Relaxed surfaces of SeN2Cd4 (I-4)

Miller indices refer to the conventional cell with roughly a = 5.8 Å, c = 9.9 Å. A slab's termination, or an adsorbate's site, needn't be the most stable one. Unless it was free, the lattice is the bulk crystal's, which may come from another functional.

A (101) slab (12 Cd, 6 N and 3 Se atoms), relaxed in r2SCAN with the first 7 atoms held:
21
Lattice="5.8615 0 0 -2.9308 5.9467 0 0 0 27.868" pbc="T T F"
Cd 0.82 4.738 12.29
Se 2.931 3.058 12.889
Cd 1.581 1.002 14.151
N 0 5.309 14.164
Cd -0.82 3.408 14.639
N 0 1.614 15.44
Cd 4.28 0.194 15.578
Se -2.593 5.498 7.489
Cd 4.618 1.376 7.972
Cd 1.765 3.781 9.016
N 3.085 2.093 9.132
Cd 2.169 0.14 9.377
N 0.137 4.347 10.28
Cd 4.341 3.02 10.691
Cd 0.908 1.763 17.371
Se 3.086 0.288 17.974
N 0.246 2.562 19.264
Cd -1.102 4.204 19.42
Cd -0.059 0.72 20.148
Cd 1.818 3.587 20.095
N 3.275 4.779 20.816

A (102) slab (48 Cd, 24 N and 12 Se atoms), relaxed in r2SCAN with the first 32 atoms held:
84
Lattice="11.7231 0 0 0 15.6374 0 0 0 26.0175" pbc="T T F"
Cd 1.35 3.265 11.069
Cd 7.211 3.265 11.069
Cd 2.111 6.609 11.23
Cd 7.973 6.609 11.23
N 2.931 4.652 11.401
N 8.792 4.652 11.401
N 2.931 8.561 11.401
N 8.792 8.561 11.401
Se 2.931 12.47 11.401
Se 8.792 12.47 11.401
Cd 0.82 14.254 11.383
Cd 6.681 14.254 11.383
Cd 1.581 10.115 11.924
Cd 7.443 10.115 11.924
Cd 4.28 8.886 13.009
Cd 10.142 8.886 13.009
Cd 5.042 12.231 13.169
Cd 10.903 12.231 13.169
Se 0 2.454 13.341
Se 5.862 2.454 13.341
Cd 3.751 4.238 13.323
Cd 9.612 4.238 13.323
N 0 10.273 13.341
N 5.862 10.273 13.341
N 0 14.183 13.341
N 5.862 14.183 13.341
Cd 4.512 0.1 13.863
Cd 10.374 0.1 13.863
Cd 1.35 14.508 14.948
Cd 7.211 14.508 14.948
Cd 2.111 2.215 15.109
Cd 7.973 2.215 15.109
Se 3.123 1.016 7.149
Se 9.083 1.158 7.055
N 3.241 13.065 7.215
Cd 3.648 11.082 7.322
N 8.971 13.044 7.437
Cd 8.648 11.074 7.476
N 4.31 9.183 7.55
Cd 6.356 8.916 7.704
N 8.418 9.082 7.676
Cd 7.689 14.623 7.981
Cd 1.518 2.595 8.102
Cd 7.383 2.589 8.1
Cd 1.692 14.084 8.133
Cd 4.678 13.682 8.559
Cd 10.881 0.965 9.029
Cd 10.279 13.373 9.033
Cd 4.894 1.061 9.065
N 5.855 2.954 9.442
Cd 9.55 8.482 9.352
N 0.15 14.719 9.433
N 6.116 14.91 9.441
N 11.694 2.934 9.452
Cd 3.741 8.795 9.498
Se 11.694 6.919 9.589
Se 5.82 6.857 9.803
Cd 4.579 4.61 9.981
Cd 10.465 4.656 9.99
Se 8.774 7.692 15.07
Cd 6.744 9.594 15.076
Cd 0.86 9.603 15.163
N 3.038 4.153 15.348
N 2.935 0.226 15.383
N 8.801 0.215 15.392
N 9.026 4.049 15.395
Se 3.101 8.278 15.525
Cd 1.849 5.874 15.922
Cd 7.584 5.342 16.215
Cd 10.613 4.813 16.467
Cd 4.58 4.868 16.514
Cd 4.077 15.028 16.887
Cd 9.993 15.051 16.877
Cd 9.143 9.542 17.016
N 11.269 9.776 17.09
N 6.989 9.757 17.273
N 0.368 5.786 17.475
Cd 6.104 7.839 17.486
Cd 11.66 7.771 17.541
N 6.054 5.789 17.576
Cd 6.357 11.659 17.643
Cd 11.701 11.685 17.623
Se 0.461 14.114 17.76
Se 6.27 14.137 17.767
